Relaxed structures from a DFT study of Au on Mo's site in free-standing monolayer 2H-MoS2

They can include metastable forms and reference structures, such as a clean host or a free molecule. Learned potentials proposed many of the starting structures, and made any amorphous part.

A slab (AuMo35S72, charge +1), relaxed in HSE06:
108
Lattice="18.902 0 0 -9.451 16.3696 0 0 0 19" pbc="T T F"
S 7.713 15.364 7.803
S 9.442 1.821 7.939
S 12.579 1.823 7.912
S 15.749 1.857 7.907
S 7.873 4.545 7.947
S 11.021 4.551 7.93
S 14.171 4.559 7.93
S -3.153 7.283 7.94
S 6.298 7.266 7.939
S 9.452 7.268 7.93
S 12.601 7.274 7.93
S -4.721 9.999 7.94
S -1.579 10.002 7.943
S 1.564 9.998 7.937
S 4.709 9.986 7.922
S 7.867 9.98 7.912
S 11.035 9.99 7.93
S -0.011 12.726 7.937
S 3.119 12.714 7.908
S 6.253 12.671 7.878
S 9.48 12.704 7.905
S 4.65 15.448 7.879
S 1.552 15.455 7.923
S 3.145 1.817 8.048
S 6.297 1.826 7.973
S 4.73 4.54 7.973
S -1.571 4.585 7.955
S 1.589 4.585 7.977
S -0.001 7.285 7.956
S 3.152 7.279 7.952
S -6.269 12.717 7.954
S -3.145 12.728 7.956
S -4.69 15.454 7.977
S -1.573 15.46 7.952
S -0.003 1.888 8.067
S -7.832 15.426 8.07
Mo 4.7 13.626 9.435
Mo 7.841 13.614 9.379
Mo 6.265 16.346 9.378
Mo 6.328 0.001 9.521
Mo 9.455 0.001 9.489
Mo 12.577 0.001 9.46
Mo 4.748 2.741 9.544
Mo 7.885 2.732 9.503
Mo 11.023 2.731 9.477
Mo 14.155 2.723 9.461
Mo 17.253 2.802 9.52
Mo -3.159 5.472 9.492
Mo 0.005 5.487 9.522
Mo 3.166 5.483 9.521
Mo 6.308 5.462 9.503
Mo 9.453 5.457 9.484
Mo 12.596 5.459 9.479
Mo -1.581 8.192 9.497
Mo 1.576 8.196 9.499
Mo 4.728 8.189 9.488
Mo 7.877 8.179 9.477
Mo 11.026 8.177 9.479
Mo 14.171 8.182 9.487
Mo -6.293 10.898 9.492
Mo -3.149 10.905 9.496
Mo -0.004 10.912 9.49
Mo 3.143 10.911 9.474
Mo 6.288 10.89 9.459
Mo 9.436 10.893 9.461
Mo 11.045 13.538 9.518
Mo -4.7 13.632 9.522
Mo -1.567 13.637 9.499
Mo 1.569 13.636 9.475
Mo 1.585 2.855 9.589
Mo -6.191 16.316 9.588
Au 0.47 0.28 9.723
S 7.89 15.465 10.87
S 9.467 1.82 11.039
S 12.593 1.813 11.019
S 15.72 1.79 10.997
S 11.028 4.547 11.03
S 14.16 4.537 11.025
S 7.892 4.556 11.046
S -3.164 7.284 11.042
S 6.31 7.288 11.039
S 9.452 7.275 11.029
S 12.594 7.271 11.032
S -4.726 9.988 11.042
S -1.574 10.005 11.045
S 1.578 10.017 11.039
S 4.724 10.013 11.026
S 7.866 9.997 11.018
S 11.01 9.992 11.024
S 0.012 12.729 11.039
S 3.154 12.734 11.014
S 6.294 12.732 10.976
S 9.408 12.712 10.998
S 1.583 15.454 11.026
S 4.724 15.453 10.976
S 3.188 1.841 11.11
S 6.335 1.827 11.072
S -1.603 4.598 11.072
S 4.751 4.573 11.072
S 1.599 4.658 11.108
S -0.006 7.31 11.057
S 3.163 7.311 11.054
S -6.275 12.684 11.071
S -3.126 12.711 11.056
S -4.623 15.426 11.107
S -1.54 15.454 11.054
S -0.014 2.069 11.197
S -7.678 15.327 11.192

A slab (AuMo35S72, charge +1, net moment 4 μB), relaxed in HSE06:
108
Lattice="18.902 0 0 -9.451 16.3696 0 0 0 19" pbc="T T F"
S 6.29 1.818 7.949
S 9.442 1.819 7.95
S -0.039 1.999 7.92
S -1.599 4.617 7.942
S -3.156 7.294 7.948
S 0.001 7.302 7.949
S 6.296 7.266 7.95
S 9.444 7.264 7.95
S 12.595 7.27 7.95
S -4.711 9.987 7.946
S -1.566 10.007 7.948
S 1.581 10.01 7.949
S 4.726 10 7.95
S 7.872 9.986 7.949
S 11.029 9.98 7.947
S -6.246 12.671 7.933
S -3.124 12.717 7.945
S 0.01 12.732 7.948
S 6.287 12.718 7.941
S -7.717 15.32 7.883
S -4.679 15.435 7.944
S 7.826 15.431 7.944
S -1.563 15.457 7.949
S 4.708 15.456 7.944
S 3.119 1.803 7.968
S 12.586 1.825 7.952
S 15.732 1.838 7.965
S 4.719 4.538 7.951
S 7.867 4.542 7.951
S 11.014 4.546 7.951
S 1.575 4.598 7.951
S 14.159 4.559 7.951
S 3.153 7.285 7.951
S 3.15 12.731 7.951
S 9.454 12.703 7.955
S 1.574 15.462 7.95
Mo 9.452 0.002 9.499
Mo 12.593 0.002 9.5
Mo 15.697 0.006 9.502
Au 0.187 0.106 9.501
Mo 4.711 2.72 9.5
Mo 7.865 2.724 9.499
Mo 11.012 2.729 9.5
Mo 14.153 2.743 9.503
Mo -1.629 2.833 9.51
Mo 1.54 2.799 9.504
Mo 6.292 5.449 9.5
Mo -3.171 5.489 9.502
Mo -0.008 5.497 9.503
Mo 3.154 5.47 9.502
Mo 9.441 5.45 9.5
Mo 12.588 5.458 9.501
Mo -1.576 8.198 9.501
Mo 1.578 8.198 9.501
Mo 4.728 8.184 9.5
Mo 7.87 8.172 9.499
Mo 11.021 8.172 9.499
Mo 14.174 8.183 9.5
Mo -6.282 10.879 9.498
Mo -3.139 10.905 9.499
Mo 0.007 10.917 9.5
Mo 3.154 10.914 9.5
Mo 6.299 10.904 9.499
Mo 9.453 10.885 9.497
Mo -7.811 13.542 9.49
Mo -4.693 13.614 9.496
Mo -1.562 13.637 9.498
Mo 1.578 13.643 9.499
Mo 4.723 13.639 9.5
Mo 7.853 13.59 9.497
Mo -6.256 16.303 9.496
Mo -3.136 16.366 9.498
S 3.121 1.799 11.032
S 6.29 1.817 11.048
S 9.441 1.819 11.049
S 15.728 1.836 11.044
S 4.72 4.537 11.05
S 7.867 4.541 11.049
S 11.013 4.546 11.05
S 6.297 7.266 11.05
S 9.444 7.265 11.049
S 12.594 7.272 11.05
S 4.727 10.001 11.049
S 7.874 9.987 11.048
S 11.029 9.982 11.048
S 3.15 12.731 11.048
S 9.458 12.705 11.034
S -4.68 15.434 11.049
S -1.564 15.457 11.048
S 1.573 15.462 11.049
S 12.584 1.824 11.051
S -0.042 2.025 11.117
S -1.601 4.624 11.067
S 1.576 4.599 11.055
S 14.158 4.561 11.052
S -3.157 7.296 11.054
S 0.001 7.304 11.054
S 3.154 7.287 11.05
S -4.712 9.989 11.052
S -1.567 10.009 11.051
S 1.581 10.011 11.051
S -6.251 12.676 11.058
S -3.126 12.718 11.05
S 0.009 12.733 11.05
S 6.289 12.718 11.056
S -7.737 15.334 11.081
S 7.827 15.431 11.055
S 4.707 15.455 11.058

A slab (AuMo35S72, charge +1), relaxed in HSE06:
108
Lattice="18.902 0 0 -9.451 16.3696 0 0 0 19" pbc="T T F"
S -0.032 2.045 7.806
S -7.696 15.319 7.806
S 3.179 1.835 7.88
S 6.329 1.825 7.915
S 9.463 1.82 7.945
S -1.607 4.617 7.904
S 1.592 4.646 7.882
S 4.745 4.568 7.915
S 7.887 4.553 7.94
S -3.164 7.29 7.942
S -0.004 7.31 7.929
S 3.161 7.305 7.932
S 6.308 7.285 7.945
S -4.72 9.984 7.942
S -1.572 10.005 7.94
S 1.578 10.015 7.946
S -6.256 12.669 7.903
S -3.122 12.71 7.929
S 0.012 12.728 7.945
S -4.631 15.426 7.882
S -1.544 15.454 7.932
S 12.592 1.815 7.964
S 15.714 1.783 7.987
S 11.024 4.547 7.955
S 14.159 4.545 7.957
S 9.45 7.274 7.955
S 12.593 7.271 7.953
S 4.723 10.01 7.957
S 7.868 9.997 7.964
S 11.015 9.989 7.957
S 3.151 12.732 7.969
S 6.288 12.731 8.002
S 9.401 12.717 7.987
S 4.719 15.449 8.002
S 1.58 15.455 7.957
S 7.872 15.458 8.082
Au 0.441 0.254 9.265
Mo 4.74 2.737 9.445
Mo 1.578 2.841 9.403
Mo -6.201 16.315 9.403
Mo 6.324 -0.001 9.466
Mo 9.453 0.001 9.496
Mo 7.88 2.73 9.483
Mo 11.02 2.73 9.506
Mo 14.155 2.732 9.518
Mo 17.256 2.829 9.459
Mo -3.163 5.48 9.492
Mo 0.001 5.488 9.464
Mo 3.161 5.477 9.466
Mo 6.304 5.459 9.483
Mo 9.45 5.456 9.5
Mo 12.594 5.459 9.505
Mo -1.581 8.193 9.489
Mo 1.576 8.195 9.486
Mo 4.728 8.186 9.496
Mo 7.874 8.178 9.506
Mo 11.025 8.177 9.505
Mo 14.172 8.182 9.499
Mo -6.287 10.89 9.492
Mo -3.146 10.904 9.489
Mo -0.002 10.912 9.495
Mo 3.143 10.909 9.509
Mo 6.287 10.893 9.521
Mo 9.444 10.892 9.518
Mo 11.077 13.529 9.458
Mo -4.698 13.626 9.464
Mo -1.566 13.637 9.486
Mo 1.568 13.637 9.509
Mo 4.7 13.627 9.545
Mo 3.126 16.368 9.521
Mo 7.83 13.607 9.596
Mo 6.248 16.346 9.596
S 3.138 1.811 10.945
S -0.022 1.875 10.919
S -7.838 15.412 10.919
S 6.292 1.823 11.014
S 9.44 1.821 11.046
S 4.726 4.537 11.014
S 7.87 4.544 11.038
S -1.574 4.596 11.038
S 1.582 4.578 11.009
S -3.153 7.287 11.046
S 0 7.285 11.03
S 3.15 7.275 11.033
S 6.297 7.265 11.046
S -4.717 9.995 11.046
S -1.576 10.003 11.043
S 1.566 9.998 11.049
S -6.258 12.708 11.038
S -3.141 12.727 11.03
S -0.01 12.726 11.049
S -4.695 15.45 11.009
S -1.575 15.46 11.033
S 12.582 1.825 11.067
S 15.745 1.848 11.066
S 11.019 4.549 11.054
S 14.169 4.562 11.054
S 9.449 7.267 11.054
S 12.599 7.274 11.054
S 4.711 9.985 11.06
S 7.871 9.983 11.067
S 11.036 9.989 11.054
S 3.119 12.714 11.074
S 6.251 12.677 11.102
S 9.473 12.711 11.067
S 4.654 15.445 11.102
S 1.552 15.456 11.06
S 7.709 15.364 11.194

A slab (AuMo35S72, net moment 3 μB), relaxed in HSE06:
108
Lattice="18.902 0 0 -9.451 16.3696 0 0 0 19" pbc="T T F"
S 3.185 1.839 7.934
S 6.328 1.825 7.935
S 9.462 1.821 7.944
S 12.598 1.816 7.95
S -0.021 1.978 7.886
S 11.03 4.549 7.948
S 14.172 4.546 7.949
S -1.588 4.614 7.914
S 1.593 4.627 7.91
S 4.744 4.567 7.935
S 7.888 4.554 7.943
S -3.157 7.289 7.942
S -0.002 7.304 7.937
S 3.157 7.299 7.937
S 6.308 7.284 7.944
S 9.455 7.278 7.948
S 12.599 7.274 7.946
S -4.717 9.99 7.942
S -1.574 10.004 7.94
S 1.569 10.007 7.942
S 4.712 9.998 7.945
S 11.023 10 7.949
S -6.249 12.687 7.915
S -3.126 12.716 7.937
S 0 12.724 7.942
S 3.126 12.718 7.948
S -7.748 15.362 7.886
S -4.647 15.435 7.91
S -1.551 15.454 7.937
S 1.563 15.451 7.945
S 15.745 1.786 7.972
S 7.871 10.002 7.95
S 6.251 12.698 7.957
S 9.419 12.742 7.972
S 4.671 15.434 7.957
S 7.752 15.388 7.966
Au 0.445 0.256 9.412
Mo 9.453 -0.001 9.493
Mo 4.754 2.744 9.476
Mo 7.89 2.733 9.489
Mo 11.028 2.73 9.496
Mo 14.168 2.726 9.499
Mo -1.619 2.839 9.478
Mo 1.616 2.853 9.461
Mo -3.156 5.479 9.491
Mo 0.003 5.492 9.482
Mo 3.162 5.487 9.483
Mo 6.312 5.466 9.489
Mo 9.457 5.46 9.494
Mo 12.602 5.459 9.496
Mo -4.727 8.184 9.494
Mo -1.579 8.195 9.491
Mo 1.576 8.196 9.49
Mo 4.726 8.187 9.493
Mo 7.879 8.185 9.496
Mo 11.029 8.184 9.496
Mo -6.284 10.897 9.492
Mo -3.143 10.904 9.491
Mo -0.005 10.91 9.494
Mo 3.135 10.904 9.498
Mo 6.277 10.887 9.501
Mo 9.445 10.906 9.499
Mo -7.801 13.547 9.478
Mo -4.693 13.626 9.482
Mo -1.565 13.636 9.49
Mo 1.56 13.632 9.498
Mo 4.68 13.615 9.509
Mo 7.789 13.6 9.523
Mo -6.172 16.342 9.461
Mo 6.221 16.315 9.523
Mo -3.118 16.365 9.483
Mo 3.116 16.362 9.501
S 3.172 1.831 10.996
S 6.316 1.824 11.03
S 9.455 1.822 11.042
S 12.595 1.82 11.048
S 15.757 1.807 11.029
S -0.018 1.916 11.004
S 11.028 4.55 11.044
S 1.589 4.604 11.041
S 4.738 4.557 11.03
S 7.883 4.551 11.038
S 14.176 4.55 11.042
S -3.154 7.287 11.044
S 0 7.295 11.038
S 3.154 7.288 11.041
S 6.305 7.277 11.042
S 9.454 7.276 11.044
S 12.601 7.275 11.045
S -4.717 9.994 11.044
S -1.576 10.003 11.045
S 1.565 10.001 11.047
S 7.874 9.998 11.048
S 11.029 10.001 11.042
S -3.133 12.722 11.038
S -0.007 12.724 11.047
S 9.444 12.742 11.03
S -7.8 15.395 11.004
S -4.669 15.444 11.041
S -1.562 15.456 11.041
S -1.577 4.604 11.053
S 4.708 9.99 11.05
S -6.252 12.702 11.053
S 3.117 12.712 11.056
S 6.241 12.682 11.064
S 4.653 15.433 11.064
S 7.704 15.361 11.114
S 1.555 15.452 11.05

A slab (AuMo35S72, net moment 1 μB), relaxed in HSE06:
108
Lattice="18.902 0 0 -9.451 16.3696 0 0 0 19" pbc="T T F"
S -7.663 15.397 7.817
S 7.62 15.353 7.795
S 7.865 9.978 7.933
S 11.036 9.98 7.932
S -6.225 12.676 7.896
S -3.121 12.72 7.948
S 3.106 12.709 7.946
S 6.207 12.656 7.894
S 9.45 12.703 7.887
S 4.626 15.443 7.911
S -4.652 15.463 7.918
S 6.315 1.835 7.98
S 9.454 1.826 7.973
S 12.6 1.831 7.976
S 3.16 1.888 8.005
S 15.782 1.868 8.011
S -1.558 4.545 8.028
S 11.03 4.547 7.975
S 1.576 4.551 8.028
S 4.731 4.565 7.992
S 7.88 4.55 7.977
S 14.181 4.552 7.984
S -3.14 7.271 7.978
S 0.002 7.268 7.995
S 3.142 7.272 7.982
S 6.296 7.267 7.969
S 9.453 7.264 7.96
S 12.609 7.265 7.964
S -4.706 9.982 7.951
S -1.568 9.992 7.966
S 1.561 9.989 7.968
S 4.698 9.974 7.953
S -0.005 12.722 7.959
S -1.556 15.461 7.96
S 1.548 15.458 7.96
S 0.017 1.795 8.114
Au 9.421 15.837 9.251
Mo -7.781 13.599 9.408
Mo 7.765 13.578 9.404
Mo 3.287 0.043 9.481
Mo 9.449 0 9.518
Mo 7.889 2.734 9.526
Mo 11.026 2.73 9.523
Mo 14.169 2.739 9.536
Mo 4.752 2.751 9.542
Mo -3.155 5.473 9.54
Mo 3.16 5.482 9.548
Mo 6.312 5.466 9.53
Mo 9.456 5.459 9.52
Mo 12.601 5.46 9.524
Mo -4.724 8.183 9.514
Mo -1.575 8.191 9.531
Mo 1.574 8.191 9.534
Mo 4.723 8.183 9.52
Mo 7.877 8.184 9.503
Mo 11.029 8.184 9.501
Mo -6.29 10.901 9.481
Mo -3.143 10.908 9.505
Mo -0.004 10.911 9.516
Mo 3.135 10.903 9.507
Mo 6.282 10.89 9.483
Mo 9.45 10.903 9.457
Mo -4.702 13.631 9.479
Mo -1.567 13.64 9.508
Mo 1.558 13.636 9.508
Mo 4.685 13.617 9.478
Mo -3.119 16.363 9.511
Mo 3.115 16.361 9.509
Mo 6.153 16.365 9.466
Mo -1.563 2.775 9.626
Mo 1.619 2.772 9.615
Mo 0.004 5.479 9.571
S 9.447 12.761 10.948
S -7.842 15.5 10.891
S 7.802 15.45 10.91
S -4.729 10.008 11.049
S 7.886 10.016 11.029
S 11.017 10.017 11.027
S -6.286 12.725 11.02
S -3.148 12.729 11.046
S 3.134 12.722 11.049
S 6.271 12.71 11.019
S 3.203 1.821 11.096
S 6.328 1.813 11.073
S 9.457 1.818 11.072
S 12.589 1.812 11.07
S 15.731 1.8 11.081
S -1.594 4.61 11.123
S 1.604 4.604 11.128
S 4.747 4.568 11.09
S 7.888 4.553 11.074
S 11.026 4.551 11.071
S 14.167 4.555 11.083
S -3.158 7.294 11.079
S -0.001 7.306 11.096
S 3.158 7.298 11.086
S 6.312 7.289 11.067
S 9.455 7.285 11.056
S 12.596 7.285 11.062
S -1.58 10.013 11.069
S 1.571 10.013 11.071
S 4.722 10.004 11.054
S -0.005 12.73 11.063
S -4.682 15.441 11.058
S 4.669 15.426 11.056
S -1.564 15.452 11.067
S 1.558 15.451 11.066
S 0.002 1.987 11.205

A slab (AuMo35S72, net moment 5 μB), relaxed in HSE06:
108
Lattice="18.902 0 0 -9.451 16.3696 0 0 0 19" pbc="T T F"
S 0 1.964 7.912
S -1.582 4.595 7.943
S 1.583 4.594 7.943
S -3.152 7.287 7.95
S 0.001 7.296 7.949
S 3.153 7.286 7.95
S -4.716 9.996 7.95
S -1.572 10.005 7.949
S 1.572 10.005 7.949
S 4.717 9.995 7.949
S -6.263 12.701 7.943
S -3.132 12.721 7.949
S 0 12.728 7.949
S 3.133 12.721 7.949
S 6.263 12.701 7.942
S -7.747 15.386 7.91
S -4.68 15.443 7.943
S 4.68 15.442 7.942
S 7.751 15.388 7.912
S -1.564 15.456 7.95
S 1.564 15.456 7.949
S 3.155 1.821 7.966
S 6.308 1.821 7.952
S 9.451 1.82 7.951
S 12.595 1.82 7.952
S 15.75 1.82 7.968
S 7.878 4.548 7.952
S 11.025 4.548 7.952
S 4.731 4.552 7.952
S 14.172 4.552 7.952
S 6.302 7.274 7.952
S 9.451 7.273 7.952
S 12.6 7.274 7.951
S 7.874 9.996 7.952
S 11.028 9.996 7.952
S 9.451 12.728 7.966
Au 0.005 -0.001 9.5
Mo 9.451 0 9.5
Mo 4.736 2.734 9.501
Mo 7.88 2.73 9.5
Mo 11.023 2.729 9.5
Mo 14.167 2.733 9.5
Mo -1.597 2.807 9.501
Mo 1.599 2.805 9.501
Mo -3.157 5.477 9.5
Mo 0.001 5.488 9.501
Mo 3.158 5.477 9.5
Mo 6.304 5.459 9.5
Mo 9.452 5.456 9.5
Mo 12.599 5.459 9.5
Mo -4.725 8.185 9.5
Mo -1.576 8.194 9.5
Mo 1.577 8.194 9.5
Mo 4.726 8.184 9.5
Mo 7.876 8.181 9.5
Mo 11.027 8.181 9.5
Mo -6.286 10.896 9.5
Mo -3.142 10.907 9.5
Mo 0 10.913 9.5
Mo 3.143 10.907 9.5
Mo 6.287 10.896 9.5
Mo 9.451 10.902 9.5
Mo -7.82 13.583 9.5
Mo -4.698 13.626 9.5
Mo -1.566 13.637 9.5
Mo 1.566 13.637 9.5
Mo 4.698 13.625 9.5
Mo 7.82 13.583 9.5
Mo 6.222 16.349 9.5
Mo -6.221 16.351 9.501
Mo -3.128 16.365 9.5
Mo 3.129 16.365 9.5
S 3.155 1.821 11.035
S 6.309 1.821 11.048
S 9.452 1.82 11.048
S 12.594 1.82 11.048
S 15.75 1.82 11.033
S 7.878 4.548 11.048
S 11.025 4.548 11.048
S 4.732 4.553 11.049
S 14.172 4.552 11.048
S 6.303 7.274 11.049
S 9.451 7.273 11.048
S 12.6 7.274 11.048
S 7.874 9.996 11.048
S 11.028 9.996 11.048
S 9.451 12.728 11.034
S 0 1.964 11.09
S -1.582 4.596 11.058
S 1.584 4.594 11.058
S -3.153 7.287 11.05
S 0 7.296 11.051
S 3.153 7.287 11.051
S -4.716 9.996 11.05
S -1.572 10.005 11.051
S 1.572 10.005 11.051
S 4.717 9.995 11.05
S -6.263 12.701 11.057
S -3.132 12.721 11.051
S 0 12.728 11.051
S 3.133 12.721 11.051
S 6.263 12.701 11.057
S -7.748 15.386 11.09
S -4.68 15.443 11.058
S 4.68 15.442 11.058
S 7.751 15.388 11.089
S -1.563 15.456 11.05
S 1.564 15.456 11.05

A slab (AuMo35S72, net moment 1 μB), relaxed in HSE06:
108
Lattice="18.902 0 0 -9.451 16.3696 0 0 0 19" pbc="T T F"
S 6.324 1.824 7.947
S 9.458 1.82 7.947
S 12.594 1.816 7.947
S -0.015 1.958 7.928
S 11.029 4.549 7.949
S -1.584 4.604 7.928
S 1.593 4.62 7.928
S 4.743 4.563 7.946
S 7.886 4.553 7.948
S -3.157 7.286 7.945
S -0.002 7.299 7.944
S 3.156 7.295 7.944
S 6.307 7.281 7.947
S 9.454 7.277 7.948
S 12.599 7.274 7.947
S -4.719 9.992 7.946
S -1.576 10.002 7.943
S 1.567 10.004 7.943
S 4.711 9.996 7.944
S 7.872 10 7.947
S 11.025 10 7.95
S -6.256 12.696 7.93
S -3.13 12.716 7.945
S -0.004 12.722 7.944
S 3.121 12.714 7.942
S 6.25 12.695 7.948
S -7.763 15.379 7.931
S -4.651 15.436 7.927
S 1.557 15.45 7.944
S 4.656 15.432 7.945
S 7.724 15.384 7.934
S -1.555 15.453 7.944
S 3.18 1.836 7.963
S 15.748 1.796 7.968
S 14.172 4.546 7.95
S 9.428 12.739 7.966
Au 0.468 0.27 9.487
Mo 4.756 2.745 9.494
Mo 7.89 2.733 9.496
Mo 11.027 2.73 9.497
Mo 14.164 2.724 9.497
Mo -1.621 2.831 9.494
Mo 1.615 2.857 9.492
Mo -3.157 5.476 9.496
Mo 0.003 5.492 9.494
Mo 3.164 5.488 9.494
Mo 6.312 5.467 9.495
Mo 9.457 5.46 9.496
Mo 12.601 5.458 9.497
Mo -1.58 8.193 9.496
Mo 1.575 8.196 9.495
Mo 4.727 8.188 9.496
Mo 7.879 8.185 9.497
Mo 11.028 8.183 9.497
Mo 14.174 8.183 9.496
Mo -6.287 10.896 9.496
Mo -3.144 10.903 9.496
Mo -0.006 10.909 9.496
Mo 3.134 10.904 9.497
Mo 6.278 10.888 9.497
Mo 9.445 10.906 9.498
Mo -7.813 13.552 9.495
Mo -4.692 13.625 9.495
Mo -1.566 13.634 9.496
Mo 1.558 13.63 9.497
Mo 4.677 13.615 9.498
Mo 7.798 13.606 9.502
Mo -6.165 16.338 9.492
Mo 6.218 16.311 9.5
Mo -3.116 16.364 9.495
Mo 0.001 16.367 9.496
Mo 3.111 16.361 9.498
S 3.179 1.835 11.022
S 6.322 1.825 11.043
S 9.457 1.82 11.045
S 12.593 1.817 11.047
S 15.75 1.799 11.026
S 11.028 4.549 11.045
S 14.173 4.546 11.043
S 4.742 4.562 11.042
S 7.885 4.553 11.044
S -3.156 7.286 11.047
S -0.002 7.298 11.046
S 3.156 7.294 11.047
S 6.306 7.281 11.045
S 9.454 7.276 11.045
S 12.6 7.274 11.046
S -4.719 9.992 11.047
S -1.576 10.002 11.048
S 1.566 10.003 11.048
S 4.711 9.995 11.049
S 7.872 9.999 11.047
S 11.025 9.999 11.044
S -3.131 12.717 11.047
S -0.005 12.722 11.049
S 6.247 12.692 11.049
S 9.432 12.738 11.03
S 1.556 15.45 11.05
S -1.557 15.454 11.048
S -0.014 1.951 11.053
S -1.582 4.604 11.062
S 1.593 4.617 11.059
S -6.256 12.697 11.061
S 3.119 12.713 11.052
S -7.769 15.384 11.051
S -4.653 15.438 11.061
S 4.654 15.432 11.053
S 7.718 15.379 11.073

A slab (AuMo35S72, charge -1, net moment 2 μB), relaxed in r2SCAN+rVV10:
108
Lattice="19.0338 0 0 -9.5169 16.4837 0 0 0 19" pbc="T T F"
S 6.371 1.835 7.942
S 3.204 1.851 7.93
S -0.021 2.033 7.855
S 4.775 4.601 7.943
S -1.602 4.652 7.919
S 1.605 4.678 7.91
S -0.003 7.364 7.946
S 3.18 7.358 7.948
S -6.309 12.778 7.924
S -3.151 12.804 7.948
S -7.8 15.458 7.866
S -4.678 15.537 7.911
S -1.561 15.56 7.948
S 9.53 1.83 7.957
S 12.689 1.823 7.966
S 15.854 1.793 7.988
S 7.943 4.584 7.956
S 11.109 4.578 7.963
S 14.274 4.574 7.964
S -3.18 7.344 7.953
S 6.35 7.335 7.959
S 9.52 7.327 7.963
S 12.689 7.323 7.96
S -4.751 10.063 7.953
S -1.585 10.078 7.951
S 1.581 10.083 7.955
S 4.747 10.075 7.961
S 7.921 10.068 7.969
S 11.1 10.066 7.965
S 0.002 12.815 7.955
S 3.158 12.811 7.967
S 6.316 12.801 7.985
S 9.479 12.805 7.982
S 4.726 15.544 7.981
S 7.875 15.532 8.037
S 1.581 15.557 7.96
Au 0.495 0.305 9.378
Mo 7.942 2.748 9.507
Mo 11.106 2.746 9.518
Mo 14.268 2.741 9.523
Mo 4.781 2.761 9.486
Mo -1.646 2.865 9.489
Mo 1.622 2.888 9.457
Mo -3.174 5.521 9.51
Mo 0.002 5.538 9.495
Mo 3.183 5.531 9.498
Mo 6.352 5.502 9.508
Mo 9.523 5.495 9.516
Mo 12.693 5.495 9.517
Mo -4.758 8.244 9.515
Mo 4.757 8.248 9.515
Mo 7.932 8.238 9.52
Mo 11.108 8.237 9.518
Mo -1.59 8.257 9.51
Mo 1.586 8.259 9.509
Mo -6.325 10.977 9.512
Mo -3.167 10.982 9.51
Mo -0.005 10.989 9.514
Mo 3.158 10.983 9.522
Mo 6.318 10.968 9.528
Mo 9.508 10.972 9.526
Mo 11.141 13.619 9.495
Mo -4.733 13.721 9.496
Mo -1.578 13.73 9.509
Mo 1.573 13.727 9.521
Mo 4.722 13.714 9.54
Mo -6.221 16.446 9.459
Mo -3.144 16.476 9.498
Mo 0.003 16.48 9.514
Mo 3.144 16.471 9.526
Mo 7.885 13.687 9.563
Mo 6.288 16.431 9.563
S 3.179 1.838 11.002
S -0.022 1.921 10.998
S -7.899 15.512 10.989
S 6.351 1.834 11.052
S 9.519 1.831 11.069
S 12.685 1.829 11.079
S 15.872 1.829 11.063
S -1.585 4.637 11.076
S 1.597 4.636 11.059
S 4.764 4.584 11.052
S 7.935 4.579 11.065
S 11.107 4.579 11.072
S 14.28 4.582 11.07
S -3.174 7.341 11.072
S -0.001 7.349 11.063
S 3.173 7.342 11.068
S 6.345 7.324 11.071
S 9.521 7.323 11.073
S 12.692 7.324 11.074
S -4.75 10.068 11.072
S -1.588 10.076 11.072
S 1.575 10.074 11.075
S 4.74 10.063 11.083
S 7.923 10.061 11.081
S 11.112 10.066 11.072
S -6.309 12.797 11.075
S -3.162 12.813 11.062
S -0.009 12.814 11.075
S 3.142 12.803 11.088
S 6.299 12.775 11.101
S 9.518 12.803 11.076
S 4.694 15.543 11.102
S 7.792 15.486 11.145
S -4.716 15.552 11.059
S -1.578 15.563 11.066
S 1.567 15.558 11.08
